Relaxed surfaces of Li5Ta6Se12 (P31m)

Miller indices refer to the conventional cell with roughly a = 6.0 Å, c = 13.7 Å. A slab's termination, or an adsorbate's site, needn't be the most stable one. Unless it was free, the lattice is the bulk crystal's, which may come from another functional.

A (0001) slab (5 Li, 12 Se and 6 Ta atoms), relaxed in r2SCAN with the first 9 atoms held:
23
Lattice="6.0495 0 0 -3.0248 5.2391 0 0 0 28.5476" pbc="T T F"
Se 4.031 0 12.6
Se 1.009 1.748 12.6
Se -2.016 3.491 12.6
Li 0 0 14.407
Li 3.025 1.746 14.411
Li 0 3.493 14.411
Se 2.018 0 16.097
Se -1.009 1.747 16.097
Se 2.016 3.492 16.097
Li 3.025 1.746 8.039
Se 0.964 1.747 9.281
Se -1.994 3.531 9.281
Se 1.03 5.2 9.281
Ta 2.022 0.011 10.934
Ta 5.029 1.746 10.934
Ta 2.023 3.482 10.934
Ta 0 0 17.757
Ta 3.025 1.746 17.758
Ta 0 3.493 17.758
Se 2 0.028 19.413
Se 5.025 1.718 19.413
Se 2.049 3.493 19.413
Li 0 3.493 20.733

A (11-23) slab (25 Li, 60 Se and 30 Ta atoms), relaxed in r2SCAN with the first 43 atoms held:
115
Lattice="10.4781 0 0 -5.2391 16.3891 0 0 0 27.3183" pbc="T T F"
Ta 1.746 4.517 11.817
Ta 5.239 4.514 11.819
Ta 8.732 4.517 11.817
Se 0 2.574 11.899
Se 3.492 2.573 11.898
Se 6.986 2.573 11.898
Ta -3.497 12.99 12.24
Ta 0 12.986 12.233
Ta 3.497 12.99 12.24
Se -1.745 11.058 12.31
Se 1.745 11.058 12.31
Se 5.239 11.059 12.312
Li 3.493 8.971 12.488
Li 6.985 8.971 12.488
Se -1.731 7.009 12.592
Se 1.731 7.009 12.592
Se 5.239 6.994 12.57
Se -3.491 15.493 12.995
Se 0 15.492 12.993
Se 3.491 15.493 12.995
Li 1.746 1.728 13.671
Li 5.239 1.725 13.673
Li 8.732 1.728 13.671
Ta 0 6.188 14.338
Ta 3.493 6.191 14.336
Ta 6.985 6.191 14.336
Se 1.747 4.248 14.416
Se 5.239 4.249 14.418
Se 8.731 4.248 14.416
Se -3.494 12.733 14.829
Se 0 12.734 14.831
Se 3.494 12.733 14.829
Ta -1.742 14.665 14.759
Ta 1.742 14.665 14.759
Ta 5.239 14.66 14.752
Li -1.746 10.646 15.006
Li 1.746 10.646 15.006
Se 0 8.669 15.088
Se 3.508 8.684 15.111
Se 6.97 8.684 15.111
Se 0 0.777 15.512
Se 3.491 0.779 15.514
Se 6.987 0.779 15.514
Se 1.739 3.556 7.531
Se 5.239 3.592 7.498
Se 8.739 3.556 7.531
Li 3.431 5.303 7.537
Li 7.048 5.303 7.537
Se -3.492 12.108 7.964
Se 3.492 12.108 7.964
Se 0 12.203 7.953
Li -3.487 14.567 8.663
Li 0 14.628 8.679
Li 3.487 14.567 8.663
Se 5.239 0.845 9.236
Se 1.738 0.812 9.286
Se 8.74 0.812 9.286
Ta 0 2.826 9.296
Ta 3.471 2.821 9.293
Ta 7.007 2.821 9.293
Se 0 9.385 9.584
Ta -1.73 11.317 9.691
Ta 1.73 11.317 9.691
Ta 5.239 11.273 9.698
Se 3.485 9.36 9.761
Se 6.993 9.36 9.761
Se 0 5.315 10.041
Se 3.498 5.326 10.072
Se 6.98 5.326 10.072
Li -1.715 7.51 10.078
Li 1.715 7.51 10.078
Se -1.75 13.806 10.492
Se 1.75 13.806 10.492
Se 5.239 13.785 10.483
Li 0 0.085 11.045
Li 3.5 0.099 11.02
Li 6.978 0.099 11.02
Li 3.453 3.518 16.197
Li 7.025 3.518 16.197
Li 0 3.64 16.31
Ta -1.781 7.873 16.765
Ta 1.781 7.873 16.765
Ta 5.239 7.848 16.903
Se 3.487 5.946 16.967
Se 6.991 5.946 16.967
Ta 0 15.842 17.054
Ta -3.494 15.883 17.055
Ta 3.494 15.883 17.055
Se 0 6.075 17.301
Se -1.748 14.004 17.327
Se 1.748 14.004 17.327
Li -3.587 12.06 17.423
Li 3.587 12.06 17.423
Se 5.239 14.022 17.368
Se -1.593 10.307 17.909
Se 1.593 10.307 17.909
Se 5.239 3.139 18.065
Se 5.239 10.186 18.195
Ta 0 1.346 18.306
Ta 3.471 1.303 18.286
Ta 7.008 1.303 18.286
Se 1.756 3.254 18.277
Se 8.723 3.254 18.277
Li 5.239 5.312 18.736
Ta 0 8.465 18.974
Ta 3.091 8.682 19.028
Ta 7.387 8.682 19.028
Li -1.807 5.676 19.166
Li 1.807 5.676 19.166
Se 0 16.382 19.644
Se 5.239 7.397 19.718
Se -3.509 16.381 19.658
Se 3.509 16.381 19.658
Se -1.719 7.637 20.808
Se 1.719 7.637 20.808

A (10-11) slab (15 Li, 36 Se and 18 Ta atoms), relaxed in r2SCAN with the first 31 atoms held:
69
Lattice="6.0495 0 0 3.0248 14.6187 0 0 0 29.9481" pbc="T T F"
Li 3.025 12.175 11.736
Se 5.023 2.845 11.896
Ta 2.019 8.301 12.125
Se 5.041 13.749 12.341
Se 4.034 9.859 12.716
Ta 6.05 0.683 12.936
Se 7.059 6.139 13.16
Li 6.05 11.549 13.366
Se 2.026 2.225 13.511
Ta 5.036 7.677 13.751
Se 8.066 13.123 13.97
Li 6.05 3.799 14.132
Se 7.056 9.233 14.348
Ta 3.025 0.057 14.566
Se 4.032 5.513 14.789
Li 3.025 10.92 14.995
Se 5.05 1.588 15.171
Ta 2.019 7.053 15.376
Se 5.042 12.497 15.601
Li 3.025 3.173 15.763
Se 4.034 8.606 15.979
Ta 3.025 14.046 16.195
Se 7.057 4.887 16.422
Li 6.05 10.298 16.627
Se 1.998 0.968 16.787
Ta 5.044 6.424 17.016
Se 8.066 11.871 17.232
Se 7.059 7.981 17.607
Ta 6.05 13.424 17.827
Se 4.034 4.261 18.051
Li 3.025 9.672 18.258
Se 5.064 1.126 7.098
Se 4.208 8.021 8.175
Li 8.86 13.756 8.196
Ta 3.565 2.476 8.442
Se 5.082 4.4 8.538
Se 1.972 0.48 8.969
Se 3.772 11.737 8.959
Li 3.129 5.918 9.282
Ta 2.806 9.564 9.429
Ta 5.959 1.972 9.662
Se 7.156 7.457 9.784
Li 5.825 12.771 10.018
Se 1.956 3.537 10.236
Ta 4.987 8.652 10.635
Se 8.043 14.389 10.694
Li 6.094 5.261 10.792
Se 6.91 10.487 11.003
Ta 3.022 1.334 11.276
Se 3.978 6.583 11.663
Se 5.035 0.436 18.346
Ta 2.032 5.794 18.656
Se 4.981 11.202 18.951
Li 2.956 1.88 19.164
Se 4.023 7.391 19.21
Ta 2.925 12.925 19.38
Se 0.934 3.608 19.753
Li 5.977 8.996 20.093
Se 5.123 14.234 20.159
Ta 4.922 5.196 20.263
Li 6.021 1.227 20.672
Ta 6.708 12.157 20.716
Se 6.97 6.68 20.906
Se 4.063 2.816 21.447
Ta 2.558 4.738 21.504
Se 8.288 13.661 21.794
Se 6.837 10.17 22.101
Li 2.451 8.317 22.243
Se 4.007 6.302 22.687

A (20-21) slab (20 Li, 48 Se and 24 Ta atoms), relaxed in r2SCAN with the first 40 atoms held:
92
Lattice="6.0495 0 0 3.0248 27.7935 0 0 0 26.257" pbc="T T F"
Li 3.025 26.54 10.99
Se 2.026 17.71 11.089
Ta 5.036 9.063 11.192
Se 2.016 0.402 11.309
Li 6.05 19.374 11.393
Se 7.056 10.7 11.506
Ta 6.05 2.035 11.621
Se 4.032 21.177 11.74
Li 3.025 12.475 11.847
Se 2.026 3.654 11.916
Ta 8.069 22.795 12.054
Se 5.042 14.134 12.165
Li 6.05 5.313 12.25
Se 4.034 24.432 12.362
Ta 3.025 15.763 12.478
Se 4.032 7.116 12.595
Li 6.05 26.211 12.705
Se 5.023 17.384 12.789
Ta 2.019 8.735 12.902
Se 5.041 0.073 13.022
Se 4.034 10.37 13.222
Ta 3.025 1.706 13.336
Se 7.059 20.848 13.454
Li 6.05 12.149 13.562
Se 5.05 3.319 13.662
Ta 5.036 22.466 13.764
Se 2.016 13.805 13.881
Li 3.025 4.984 13.965
Se 7.056 24.103 14.079
Ta 6.05 15.438 14.194
Se 1.008 6.787 14.313
Li 3.025 25.878 14.419
Se 2.026 17.057 14.488
Ta 5.044 8.404 14.627
Se 5.042 27.537 14.738
Li 6.05 18.716 14.823
Se 7.059 10.042 14.935
Ta 6.05 1.373 15.05
Se 4.032 20.519 15.168
Li 3.025 11.82 15.277
Se 1.002 7.911 7.284
Se 4.229 14.725 7.463
Se 6.958 11.489 7.822
Se 4.053 21.657 8.137
Ta 5.508 9.55 8.228
Li 2.742 13.021 8.339
Li 5.951 6.246 8.821
Se 4.046 25.277 8.773
Li 5.668 13.402 9.108
Ta 2.573 23.335 9.078
Se 3.902 7.743 9.174
Se 5.183 18.05 9.2
Se 5.051 0.592 9.307
Li 6.052 26.822 9.328
Ta 3.698 16.094 9.381
Ta 1.896 9.375 9.473
Se 3.929 11.052 9.742
Li 3.133 19.705 9.661
Se 5.184 4.145 10.041
Se 6.995 21.487 9.991
Ta 4.97 23.109 10.318
Ta 3.631 2.285 10.387
Se 1.903 14.45 10.376
Se 6.989 24.764 10.62
Se 1.01 7.413 10.924
Ta 5.966 16.135 10.874
Se 1.989 3.027 15.329
Ta 8.03 22.132 15.473
Se 4.983 13.485 15.652
Ta 2.627 8.158 15.848
Se 3.976 23.807 15.818
Ta 2.938 15.131 15.911
Se 4.108 6.226 16.152
Se 5.005 16.726 16.278
Li 5.969 25.456 16.503
Se 7.982 27.211 16.507
Li 2.933 18.36 16.589
Ta 5.62 21.933 16.701
Ta 2.94 1.093 16.77
Se 4.099 9.827 16.868
Li 6.053 11.472 16.904
Se 7.081 19.996 16.997
Se 4.987 2.693 17.074
Ta 6.641 14.89 17.215
Li 2.98 4.281 17.387
Se 1.972 12.89 17.577
Se 7.127 23.535 17.808
Li 2.994 25.249 17.834
Ta 0.536 0.886 18.035
Se 2.133 16.486 18.178
Se 4.97 26.707 18.507
Se 2.063 2.539 18.962
